Relaxed structures from a DFT study of the reaction S-H* + SiMe3(NMe2) → S-SiMe3* + HNMe2 (first ligand exchange) on Ge(100)-(2×1), with one SH and one H on each dimer, and every SH on the same side of the row

They can include metastable forms and reference structures, such as a clean host or a free molecule. Learned potentials proposed many of the starting structures, and made any amorphous part.

A slab (C5Ge56H39NS4Si), relaxed in r2SCAN+rVV10 with the first 32 atoms held:
106
Lattice="11.3135 0 0 0 11.3135 0 0 0 30" pbc="T T F"
H 3.677 0.849 6.008
H 9.332 0.846 6.002
H 4.809 1.98 6.006
H 10.468 1.982 6.001
H 0.847 3.673 6.001
H 6.505 3.678 6.008
H 1.982 4.81 6.002
H 7.637 4.81 6.006
H 3.674 6.501 6
H 9.333 6.506 6.008
H 4.812 7.637 6.001
H 10.465 7.64 6.005
H 0.85 9.334 6.009
H 6.503 9.33 6.001
H 1.98 10.467 6.006
H 7.641 10.466 6
Ge 2.828 0 6.938
Ge 8.485 0 6.938
Ge 0 2.828 6.938
Ge 5.657 2.828 6.938
Ge 2.828 5.657 6.938
Ge 8.485 5.657 6.938
Ge 0 8.485 6.938
Ge 5.657 8.485 6.938
Ge 1.414 1.414 8.353
Ge 7.071 1.414 8.353
Ge 4.243 4.243 8.353
Ge 9.899 4.243 8.353
Ge 1.414 7.071 8.353
Ge 7.071 7.071 8.353
Ge 4.243 9.899 8.353
Ge 9.899 9.899 8.353
Ge 11.293 0.021 9.761
Ge 8.51 2.804 9.756
Ge 2.806 2.85 9.759
Ge 0.023 5.635 9.757
Ge 5.634 5.679 9.76
Ge 2.846 8.468 9.762
Ge 8.463 8.508 9.757
Ge 5.675 11.293 9.758
Ge 4.238 1.413 11.087
Ge 7.074 4.239 11.079
Ge 9.904 7.076 11.081
Ge 1.412 9.904 11.099
Ge 7.066 9.897 11.249
Ge 9.902 1.412 11.254
Ge 1.417 4.244 11.253
Ge 4.238 7.073 11.252
Ge 5.661 2.822 12.442
Ge 8.494 5.654 12.434
Ge 2.833 0 12.469
Ge 0.004 8.478 12.463
Ge 8.479 -0.001 12.706
Ge 0.003 2.831 12.71
Ge 2.829 5.658 12.715
Ge 5.653 8.485 12.71
Ge 1.498 1.353 14.021
Ge 6.99 1.487 13.998
Ge 4.35 4.183 13.988
Ge 9.827 4.327 13.993
Ge 7.13 6.963 13.976
Ge 1.339 7.146 14.023
Ge 9.961 9.817 14.004
Ge 4.167 9.972 14.022
Ge 7.954 3.364 15.221
Ge 8.982 7.938 15.246
Ge 0.526 10.782 15.25
Ge 5.134 0.523 15.272
Ge 3.385 2.326 15.26
Ge 6.173 5.149 15.332
Ge 10.783 6.183 15.271
Ge 2.307 9.005 15.289
H 8.401 2.933 16.622
H 5.494 0.154 16.721
H 11.147 5.821 16.722
H 2.658 8.653 16.743
S 11.244 0.172 17.321
H 3.704 4.051 17.316
S 5.563 5.824 17.312
S 8.314 8.527 17.321
S 2.851 2.99 17.353
H 7.326 7.584 17.365
H 10.599 10.347 17.639
H 6.67 2.024 17.985
H 9.078 4.757 18.04
H 8.137 1.132 18.351
H 10.144 3.404 18.398
H 6.424 4.755 18.721
C 7.34 1.734 18.796
C 9.438 4.11 18.844
H 6.78 1.092 19.481
H 9.992 4.73 19.553
H 5.1 3.017 19.686
Si 8.05 3.203 19.673
N 6.667 4.434 19.74
H 7.926 6.112 19.972
H 4.615 4.653 20.139
C 5.387 3.894 20.262
H 6.212 6.413 20.282
C 7.025 5.701 20.423
H 5.495 3.638 21.316
H 9.266 2.041 21.437
C 8.47 2.792 21.441
H 7.182 5.519 21.485
H 7.627 2.362 21.985
H 8.845 3.653 21.997

A slab (C5Ge56H39NS4Si), relaxed in r2SCAN+rVV10 with the first 32 atoms held:
106
Lattice="11.3135 0 0 0 11.3135 0 0 0 30" pbc="T T F"
H 3.677 0.849 6.008
H 9.332 0.846 6.002
H 4.809 1.98 6.006
H 10.468 1.982 6.001
H 0.847 3.673 6.001
H 6.505 3.678 6.008
H 1.982 4.81 6.002
H 7.637 4.81 6.006
H 3.674 6.501 6
H 9.333 6.506 6.008
H 4.812 7.637 6.001
H 10.465 7.64 6.005
H 0.85 9.334 6.009
H 6.503 9.33 6.001
H 1.98 10.467 6.006
H 7.641 10.466 6
Ge 2.828 0 6.938
Ge 8.485 0 6.938
Ge 0 2.828 6.938
Ge 5.657 2.828 6.938
Ge 2.828 5.657 6.938
Ge 8.485 5.657 6.938
Ge 0 8.485 6.938
Ge 5.657 8.485 6.938
Ge 1.414 1.414 8.353
Ge 7.071 1.414 8.353
Ge 4.243 4.243 8.353
Ge 9.899 4.243 8.353
Ge 1.414 7.071 8.353
Ge 7.071 7.071 8.353
Ge 4.243 9.899 8.353
Ge 9.899 9.899 8.353
Ge 11.292 0.021 9.761
Ge 8.505 2.808 9.757
Ge 2.805 2.851 9.76
Ge 0.024 5.635 9.756
Ge 5.634 5.679 9.762
Ge 2.849 8.464 9.76
Ge 8.462 8.509 9.76
Ge 5.678 11.291 9.757
Ge 4.243 1.412 11.083
Ge 7.071 4.241 11.088
Ge 9.903 7.072 11.081
Ge 1.414 9.898 11.09
Ge 9.896 1.416 11.251
Ge 1.415 4.247 11.255
Ge 4.24 7.071 11.256
Ge 7.066 9.899 11.255
Ge 5.656 2.822 12.449
Ge 8.492 5.659 12.445
Ge 0.006 8.476 12.454
Ge 2.837 11.306 12.453
Ge 8.477 0.008 12.711
Ge 11.305 2.836 12.709
Ge 2.829 5.657 12.72
Ge 5.655 8.484 12.718
Ge 1.497 1.349 13.988
Ge 6.98 1.492 14.014
Ge 4.335 4.169 14
Ge 9.821 4.334 14.009
Ge 7.142 6.975 13.995
Ge 1.331 7.141 14.022
Ge 9.96 9.812 13.992
Ge 4.169 9.979 14.02
Ge 0.544 10.766 15.223
Ge 5.126 0.525 15.287
Ge 3.357 2.312 15.263
Ge 7.964 3.352 15.263
Ge 6.179 5.135 15.303
Ge 10.784 6.184 15.289
Ge 8.995 7.951 15.268
Ge 2.314 8.996 15.277
H 5.492 0.145 16.729
H 8.396 2.932 16.672
H 11.161 5.812 16.73
H 2.654 8.657 16.737
H 10.453 0.878 17.083
S 5.428 5.968 17.215
S 2.753 2.985 17.319
S 8.338 8.562 17.328
S 0.062 11.259 17.392
H 1.968 1.903 17.525
H 9.413 9.36 17.512
H 6.521 2.232 18.072
H 8.959 4.852 18.12
H 6.083 5.172 18.186
H 7.922 1.304 18.609
H 9.968 3.497 18.633
C 7.115 1.96 18.947
C 9.259 4.252 18.983
H 6.476 1.369 19.608
H 9.801 4.909 19.667
H 4.92 3.279 19.835
Si 7.788 3.465 19.826
N 6.502 4.67 19.82
H 4.428 4.966 19.935
H 7.793 6.329 19.954
H 6.076 6.715 20.019
C 5.18 4.244 20.27
C 6.832 5.993 20.344
H 5.118 4.172 21.365
H 6.865 6.007 21.442
H 9.065 2.253 21.573
C 8.26 2.994 21.574
H 7.416 2.558 22.113
H 8.613 3.858 22.142

A slab (C5Ge56H39NS4Si), relaxed in r2SCAN+rVV10 with the first 32 atoms held:
106
Lattice="11.3135 0 0 0 11.3135 0 0 0 30" pbc="T T F"
H 3.677 0.849 6.008
H 9.332 0.846 6.002
H 4.809 1.98 6.006
H 10.468 1.982 6.001
H 0.847 3.673 6.001
H 6.505 3.678 6.008
H 1.982 4.81 6.002
H 7.637 4.81 6.006
H 3.674 6.501 6
H 9.333 6.506 6.008
H 4.812 7.637 6.001
H 10.465 7.64 6.005
H 0.85 9.334 6.009
H 6.503 9.33 6.001
H 1.98 10.467 6.006
H 7.641 10.466 6
Ge 2.828 0 6.938
Ge 8.485 0 6.938
Ge 0 2.828 6.938
Ge 5.657 2.828 6.938
Ge 2.828 5.657 6.938
Ge 8.485 5.657 6.938
Ge 0 8.485 6.938
Ge 5.657 8.485 6.938
Ge 1.414 1.414 8.353
Ge 7.071 1.414 8.353
Ge 4.243 4.243 8.353
Ge 9.899 4.243 8.353
Ge 1.414 7.071 8.353
Ge 7.071 7.071 8.353
Ge 4.243 9.899 8.353
Ge 9.899 9.899 8.353
Ge 11.292 0.022 9.761
Ge 8.505 2.808 9.757
Ge 2.805 2.85 9.759
Ge 0.023 5.635 9.757
Ge 5.635 5.678 9.761
Ge 2.85 8.464 9.759
Ge 8.463 8.508 9.759
Ge 5.678 11.29 9.757
Ge 4.241 1.411 11.082
Ge 7.072 4.241 11.088
Ge 9.9 7.071 11.083
Ge 1.414 9.899 11.089
Ge 9.897 1.417 11.252
Ge 1.414 4.244 11.254
Ge 4.242 7.072 11.255
Ge 7.069 9.898 11.254
Ge 5.654 2.821 12.444
Ge 8.491 5.657 12.448
Ge 0.004 8.479 12.453
Ge 2.835 11.308 12.454
Ge 8.477 0.009 12.71
Ge 11.304 2.836 12.712
Ge 2.83 5.655 12.713
Ge 5.659 8.483 12.717
Ge 1.495 1.348 13.994
Ge 6.979 1.493 14.01
Ge 4.337 4.17 13.995
Ge 9.82 4.332 14.014
Ge 7.143 6.975 13.999
Ge 1.33 7.136 14.012
Ge 9.965 9.82 13.994
Ge 4.178 9.984 14.017
Ge 0.554 10.759 15.231
Ge 5.127 0.531 15.29
Ge 3.355 2.319 15.266
Ge 7.963 3.346 15.264
Ge 6.181 5.129 15.302
Ge 10.787 6.186 15.288
Ge 8.999 7.957 15.264
Ge 2.324 8.987 15.26
H 5.496 0.151 16.731
H 8.382 2.918 16.671
H 11.173 5.824 16.728
H 2.645 8.662 16.729
S 5.368 5.879 17.226
S 2.731 2.989 17.318
S 8.319 8.566 17.317
S 0.001 11.299 17.379
H 1.859 1.967 17.468
H 9.354 9.419 17.49
H 0.899 10.465 17.931
H 9.065 4.831 18.043
H 6.508 2.31 18.125
H 6.161 5.205 18.18
H 10.033 3.436 18.526
H 7.902 1.337 18.6
C 9.374 4.224 18.898
C 7.136 2.022 18.972
H 9.97 4.862 19.555
H 6.51 1.46 19.67
Si 7.905 3.508 19.804
N 6.672 4.765 19.828
H 8.033 6.371 19.859
H 5.043 3.437 19.958
H 4.616 5.144 20.022
H 6.338 6.833 19.966
C 5.356 4.405 20.348
C 7.074 6.09 20.292
H 5.34 4.37 21.446
H 7.146 6.141 21.387
H 9.193 2.254 21.507
C 8.428 3.035 21.538
H 7.59 2.648 22.121
H 8.851 3.885 22.078

A slab (C5Ge56H39NS4Si), relaxed in r2SCAN+rVV10 with the first 32 atoms held:
106
Lattice="11.3135 0 0 0 11.3135 0 0 0 30" pbc="T T F"
H 3.677 0.849 6.008
H 9.332 0.846 6.002
H 4.809 1.98 6.006
H 10.468 1.982 6.001
H 0.847 3.673 6.001
H 6.505 3.678 6.008
H 1.982 4.81 6.002
H 7.637 4.81 6.006
H 3.674 6.502 6
H 9.333 6.506 6.008
H 4.812 7.638 6.001
H 10.465 7.64 6.005
H 0.85 9.334 6.009
H 6.503 9.33 6.001
H 1.98 10.467 6.006
H 7.641 10.466 6
Ge 2.828 0 6.938
Ge 8.485 0 6.938
Ge 0 2.828 6.938
Ge 5.657 2.828 6.938
Ge 2.828 5.657 6.938
Ge 8.485 5.657 6.938
Ge 0 8.485 6.938
Ge 5.657 8.485 6.938
Ge 1.414 1.414 8.353
Ge 7.071 1.414 8.353
Ge 4.243 4.243 8.353
Ge 9.899 4.243 8.353
Ge 1.414 7.071 8.353
Ge 7.071 7.071 8.353
Ge 4.243 9.899 8.353
Ge 9.899 9.899 8.353
Ge 11.292 0.02 9.763
Ge 8.508 2.806 9.756
Ge 2.807 2.852 9.762
Ge 0.023 5.635 9.754
Ge 5.633 5.68 9.763
Ge 2.848 8.466 9.757
Ge 8.462 8.507 9.762
Ge 5.678 11.292 9.755
Ge 4.244 1.411 11.084
Ge 7.073 4.239 11.084
Ge 9.905 7.07 11.082
Ge 1.418 9.899 11.093
Ge 9.897 1.416 11.254
Ge 1.413 4.249 11.254
Ge 4.236 7.076 11.255
Ge 7.063 9.9 11.253
Ge 5.668 2.815 12.449
Ge 8.497 5.648 12.442
Ge 0.014 8.469 12.454
Ge 2.842 11.306 12.456
Ge 8.474 0.004 12.707
Ge 11.312 2.836 12.707
Ge 2.816 5.674 12.719
Ge 5.638 8.498 12.716
Ge 1.495 1.341 13.982
Ge 6.984 1.478 14.024
Ge 4.314 4.163 13.976
Ge 9.829 4.326 14.012
Ge 7.15 6.999 13.972
Ge 1.337 7.164 14.048
Ge 9.975 9.819 13.97
Ge 4.149 9.98 14.042
Ge 6.22 5.097 15.208
Ge 9.009 7.962 15.242
Ge 0.505 10.808 15.242
Ge 5.121 0.531 15.301
Ge 3.346 2.317 15.259
Ge 7.983 3.33 15.263
Ge 10.784 6.179 15.294
Ge 2.297 9.022 15.333
H 8.313 3.009 16.728
H 11.117 5.798 16.744
H 5.489 0.174 16.75
H 2.678 8.663 16.789
H 4.954 6.564 17.138
S 11.087 0.395 17.165
S 8.365 8.75 17.246
S 2.638 2.995 17.275
S 5.814 5.558 17.386
H 3.703 3.804 17.47
H 10.331 10.649 17.515
H 7.728 7.62 17.621
H 0.505 8.109 17.769
H 2.243 6.259 17.863
H 5.2 8.84 18.191
H 2.896 11.015 18.289
C 0.848 8.405 18.773
C 2.455 6.63 18.878
H 0.702 9.481 18.863
N 2.239 8.059 18.963
H 3.487 6.373 19.117
C 5.082 8.714 19.27
C 2.938 10.869 19.371
H 5.404 7.704 19.532
H 0.188 7.899 19.493
H 1.802 6.071 19.565
H 3.718 0.217 19.757
Si 3.336 9.104 19.818
H 5.777 9.406 19.753
H 1.988 11.22 19.78
C 3.222 8.872 21.674
H 3.465 7.845 21.96
H 2.213 9.086 22.036
H 3.912 9.533 22.205

A slab (C3Ge56H32S4Si), relaxed in r2SCAN+rVV10 with the first 32 atoms held:
96
Lattice="11.3135 0 0 0 11.3135 0 0 0 30" pbc="T T F"
H 3.677 0.849 6.008
H 9.332 0.846 6.002
H 4.809 1.98 6.006
H 10.468 1.982 6.001
H 0.847 3.673 6.001
H 6.505 3.678 6.008
H 1.982 4.81 6.002
H 7.637 4.81 6.006
H 3.674 6.501 6
H 9.333 6.506 6.008
H 4.812 7.637 6.001
H 10.465 7.64 6.005
H 0.85 9.334 6.009
H 6.503 9.33 6.001
H 1.98 10.467 6.006
H 7.641 10.466 6
Ge 2.828 0 6.938
Ge 8.485 0 6.938
Ge 0 2.828 6.938
Ge 5.657 2.828 6.938
Ge 2.828 5.657 6.938
Ge 8.485 5.657 6.938
Ge 0 8.485 6.938
Ge 5.657 8.485 6.938
Ge 1.414 1.414 8.353
Ge 7.071 1.414 8.353
Ge 4.243 4.243 8.353
Ge 9.899 4.243 8.353
Ge 1.414 7.071 8.353
Ge 7.071 7.071 8.353
Ge 4.243 9.899 8.353
Ge 9.899 9.899 8.353
Ge 11.291 0.022 9.763
Ge 8.508 2.806 9.754
Ge 2.807 2.85 9.76
Ge 0.024 5.634 9.758
Ge 5.633 5.68 9.763
Ge 2.849 8.465 9.756
Ge 8.463 8.507 9.76
Ge 5.677 11.291 9.758
Ge 4.241 1.412 11.087
Ge 7.074 4.239 11.082
Ge 9.903 7.072 11.083
Ge 1.418 9.899 11.088
Ge 9.895 1.419 11.254
Ge 1.417 4.245 11.256
Ge 4.236 7.076 11.255
Ge 7.066 9.897 11.253
Ge 5.666 2.82 12.447
Ge 8.495 5.648 12.443
Ge 0.013 8.475 12.45
Ge 2.839 11.304 12.456
Ge 8.474 0.005 12.707
Ge 11.311 2.835 12.71
Ge 2.825 5.666 12.72
Ge 5.645 8.49 12.718
Ge 1.494 1.339 13.987
Ge 6.977 1.481 14.016
Ge 4.336 4.17 13.986
Ge 9.833 4.336 14.013
Ge 7.139 6.975 13.979
Ge 1.332 7.151 14.031
Ge 9.976 9.824 13.974
Ge 4.164 9.983 14.034
Ge 8.987 7.974 15.233
Ge 0.523 10.79 15.246
Ge 5.116 0.536 15.302
Ge 3.342 2.328 15.254
Ge 7.997 3.319 15.26
Ge 6.21 5.105 15.284
Ge 10.778 6.198 15.298
Ge 2.299 9.014 15.288
H 5.49 0.163 16.744
H 8.421 2.9 16.672
H 11.148 5.83 16.742
H 2.651 8.658 16.74
S 2.583 3.039 17.244
S 8.286 8.786 17.209
S 11.267 0.221 17.284
H 3.474 4.054 17.315
S 5.472 5.87 17.277
H 7.38 7.802 17.406
H 6.363 2.537 17.736
H 8.773 5.004 17.735
H 10.71 10.374 17.678
C 6.171 2.954 18.726
C 8.364 5.148 18.736
Si 6.537 4.779 18.828
H 5.127 2.752 18.97
H 8.567 6.18 19.03
H 6.801 2.409 19.435
H 8.917 4.487 19.41
C 5.819 5.485 20.398
H 4.746 5.296 20.466
H 5.98 6.563 20.462
H 6.298 5.022 21.265

A slab (C3Ge56H32S4Si), relaxed in r2SCAN+rVV10 with the first 32 atoms held:
96
Lattice="11.3135 0 0 0 11.3135 0 0 0 30" pbc="T T F"
H 3.677 0.849 6.008
H 9.332 0.846 6.002
H 4.809 1.98 6.006
H 10.468 1.982 6.001
H 0.847 3.673 6.001
H 6.505 3.678 6.008
H 1.982 4.81 6.002
H 7.637 4.81 6.006
H 3.674 6.501 6
H 9.333 6.506 6.008
H 4.812 7.637 6.001
H 10.465 7.64 6.005
H 0.85 9.334 6.009
H 6.503 9.33 6.001
H 1.98 10.467 6.006
H 7.641 10.466 6
Ge 2.828 0 6.938
Ge 8.485 0 6.938
Ge 0 2.828 6.938
Ge 5.657 2.828 6.938
Ge 2.828 5.657 6.938
Ge 8.485 5.657 6.938
Ge 0 8.485 6.938
Ge 5.657 8.485 6.938
Ge 1.414 1.414 8.353
Ge 7.071 1.414 8.353
Ge 4.243 4.243 8.353
Ge 9.899 4.243 8.353
Ge 1.414 7.071 8.353
Ge 7.071 7.071 8.353
Ge 4.243 9.899 8.353
Ge 9.899 9.899 8.353
Ge 11.292 0.023 9.763
Ge 8.507 2.806 9.754
Ge 2.806 2.851 9.76
Ge 0.024 5.634 9.757
Ge 5.633 5.681 9.763
Ge 2.848 8.466 9.756
Ge 8.463 8.507 9.76
Ge 5.677 11.292 9.757
Ge 4.241 1.412 11.086
Ge 7.074 4.239 11.082
Ge 9.904 7.072 11.083
Ge 1.418 9.899 11.089
Ge 9.895 1.42 11.253
Ge 1.416 4.246 11.256
Ge 4.235 7.077 11.255
Ge 7.065 9.897 11.253
Ge 5.664 2.821 12.445
Ge 8.497 5.647 12.443
Ge 0.013 8.475 12.451
Ge 2.84 11.304 12.457
Ge 8.474 0.006 12.705
Ge 11.311 2.835 12.712
Ge 2.823 5.667 12.72
Ge 5.644 8.491 12.717
Ge 1.494 1.34 13.987
Ge 6.976 1.482 14.013
Ge 4.334 4.172 13.985
Ge 9.833 4.335 14.017
Ge 7.138 6.975 13.974
Ge 1.33 7.152 14.034
Ge 9.975 9.825 13.973
Ge 4.164 9.983 14.037
Ge 8.982 7.976 15.23
Ge 0.522 10.791 15.246
Ge 5.117 0.539 15.303
Ge 3.343 2.329 15.253
Ge 7.991 3.321 15.259
Ge 6.212 5.104 15.28
Ge 10.775 6.199 15.301
Ge 2.298 9.015 15.29
H 5.494 0.171 16.745
H 8.394 2.897 16.674
H 11.142 5.833 16.746
H 2.65 8.659 16.742
S 2.589 3.04 17.244
S 8.275 8.792 17.204
S 11.263 0.23 17.282
H 3.486 4.049 17.319
S 5.497 5.864 17.279
H 7.334 7.836 17.383
H 10.668 10.398 17.665
H 6.382 2.522 17.921
H 8.698 5.879 18.025
H 8.951 4.175 18.411
C 8.433 5.083 18.722
C 6.144 3.011 18.867
Si 6.582 4.823 18.853
H 5.082 2.857 19.063
H 6.716 2.502 19.649
H 8.828 5.372 19.7
H 4.832 5.575 20.448
C 5.917 5.665 20.38
H 6.172 6.727 20.389
H 6.352 5.208 21.272

A slab (C3Ge56H32S4Si), relaxed in r2SCAN+rVV10 with the first 32 atoms held:
96
Lattice="11.3135 0 0 0 11.3135 0 0 0 30" pbc="T T F"
H 3.677 0.849 6.008
H 9.332 0.846 6.002
H 4.809 1.98 6.006
H 10.468 1.982 6.001
H 0.847 3.673 6.001
H 6.505 3.678 6.008
H 1.982 4.81 6.002
H 7.637 4.81 6.006
H 3.674 6.502 6
H 9.333 6.506 6.008
H 4.812 7.638 6.001
H 10.465 7.64 6.005
H 0.85 9.334 6.009
H 6.503 9.33 6.001
H 1.98 10.467 6.006
H 7.641 10.466 6
Ge 2.828 0 6.938
Ge 8.485 0 6.938
Ge 0 2.828 6.938
Ge 5.657 2.828 6.938
Ge 2.828 5.657 6.938
Ge 8.485 5.657 6.938
Ge 0 8.485 6.938
Ge 5.657 8.485 6.938
Ge 1.414 1.414 8.353
Ge 7.071 1.414 8.353
Ge 4.243 4.243 8.353
Ge 9.899 4.243 8.353
Ge 1.414 7.071 8.353
Ge 7.071 7.071 8.353
Ge 4.243 9.899 8.353
Ge 9.899 9.899 8.353
Ge 11.291 0.022 9.763
Ge 8.507 2.807 9.754
Ge 2.807 2.85 9.76
Ge 0.024 5.634 9.758
Ge 5.633 5.681 9.763
Ge 2.848 8.466 9.756
Ge 8.463 8.507 9.76
Ge 5.677 11.291 9.758
Ge 4.242 1.412 11.086
Ge 7.074 4.239 11.082
Ge 9.904 7.072 11.083
Ge 1.418 9.899 11.088
Ge 9.894 1.419 11.254
Ge 1.417 4.246 11.256
Ge 4.235 7.077 11.255
Ge 7.065 9.897 11.254
Ge 5.665 2.82 12.446
Ge 8.495 5.649 12.442
Ge 0.013 8.475 12.45
Ge 2.839 11.304 12.456
Ge 8.473 0.006 12.707
Ge 11.31 2.836 12.711
Ge 2.824 5.667 12.72
Ge 5.644 8.491 12.718
Ge 1.494 1.34 13.985
Ge 6.977 1.482 14.017
Ge 4.336 4.172 13.985
Ge 9.832 4.338 14.013
Ge 7.138 6.975 13.977
Ge 1.331 7.151 14.033
Ge 9.975 9.825 13.972
Ge 4.164 9.985 14.035
Ge 8.984 7.976 15.23
Ge 0.523 10.791 15.244
Ge 5.115 0.539 15.305
Ge 3.34 2.331 15.251
Ge 7.996 3.321 15.26
Ge 6.21 5.106 15.284
Ge 10.775 6.2 15.299
Ge 2.299 9.015 15.288
H 5.49 0.169 16.747
H 8.42 2.903 16.672
H 11.139 5.834 16.746
H 2.65 8.659 16.741
S 2.574 3.046 17.237
S 8.278 8.79 17.203
S 11.265 0.224 17.282
H 3.458 4.068 17.305
S 5.472 5.876 17.273
H 7.364 7.812 17.395
H 10.688 10.384 17.668
H 6.436 2.527 17.817
H 8.79 4.898 17.835
C 6.148 2.973 18.77
C 8.34 5.156 18.795
H 5.085 2.775 18.921
Si 6.511 4.799 18.852
H 8.542 6.213 18.983
H 6.708 2.453 19.553
H 8.855 4.571 19.562
H 4.684 5.354 20.435
C 5.76 5.532 20.394
H 5.929 6.609 20.448
H 6.21 5.076 21.28

A slab (C3Ge56H32S4Si), relaxed in r2SCAN+rVV10 with the first 32 atoms held:
96
Lattice="11.3135 0 0 0 11.3135 0 0 0 30" pbc="T T F"
H 3.677 0.849 6.008
H 9.332 0.846 6.002
H 4.809 1.98 6.006
H 10.468 1.982 6.001
H 0.847 3.673 6.001
H 6.505 3.678 6.008
H 1.982 4.81 6.002
H 7.637 4.81 6.006
H 3.674 6.501 6
H 9.333 6.506 6.008
H 4.812 7.637 6.001
H 10.465 7.64 6.005
H 0.85 9.334 6.009
H 6.503 9.33 6.001
H 1.98 10.467 6.006
H 7.641 10.466 6
Ge 2.828 0 6.938
Ge 8.485 0 6.938
Ge 0 2.828 6.938
Ge 5.657 2.828 6.938
Ge 2.828 5.657 6.938
Ge 8.485 5.657 6.938
Ge 0 8.485 6.938
Ge 5.657 8.485 6.938
Ge 1.414 1.414 8.353
Ge 7.071 1.414 8.353
Ge 4.243 4.243 8.353
Ge 9.899 4.243 8.353
Ge 1.414 7.071 8.353
Ge 7.071 7.071 8.353
Ge 4.243 9.899 8.353
Ge 9.899 9.899 8.353
Ge 11.292 0.022 9.762
Ge 8.504 2.808 9.755
Ge 2.807 2.85 9.761
Ge 0.026 5.633 9.756
Ge 5.634 5.679 9.763
Ge 2.85 8.463 9.756
Ge 8.463 8.507 9.759
Ge 5.677 11.293 9.758
Ge 4.244 1.416 11.089
Ge 7.071 4.239 11.087
Ge 9.904 7.07 11.079
Ge 1.419 9.898 11.084
Ge 9.894 1.42 11.25
Ge 1.42 4.247 11.257
Ge 4.236 7.073 11.257
Ge 7.065 9.897 11.252
Ge 8.497 5.65 12.44
Ge 0.014 8.474 12.445
Ge 5.658 2.827 12.458
Ge 2.84 11.302 12.452
Ge 8.474 0.007 12.703
Ge 11.308 2.838 12.705
Ge 2.829 5.662 12.729
Ge 5.647 8.488 12.716
Ge 1.493 1.343 13.976
Ge 6.981 1.485 14.015
Ge 4.337 4.174 14.017
Ge 9.833 4.339 14.012
Ge 7.141 6.973 13.976
Ge 1.33 7.152 14.029
Ge 9.973 9.821 13.965
Ge 4.167 9.983 14.032
Ge 8.986 7.977 15.231
Ge 0.524 10.787 15.228
Ge 5.126 0.531 15.301
Ge 3.344 2.312 15.259
Ge 7.999 3.322 15.262
Ge 6.22 5.116 15.301
Ge 10.776 6.202 15.297
Ge 2.302 9.013 15.285
H 5.493 0.163 16.746
H 8.432 2.894 16.669
H 11.147 5.836 16.741
H 2.646 8.666 16.741
S 8.299 8.796 17.208
S 11.238 0.224 17.266
S 2.663 3.052 17.265
S 5.531 5.925 17.281
H 7.381 7.818 17.399
H 1.983 1.925 17.56
H 10.839 10.339 17.733
H 6.403 2.564 17.787
H 8.826 4.94 17.766
C 6.182 3.005 18.76
Si 6.572 4.825 18.838
C 8.407 5.157 18.75
H 5.125 2.832 18.965
H 8.628 6.201 18.979
H 6.776 2.467 19.505
H 8.936 4.529 19.474
C 5.867 5.565 20.398
H 4.788 5.409 20.457
H 6.061 6.638 20.454
H 6.325 5.095 21.272
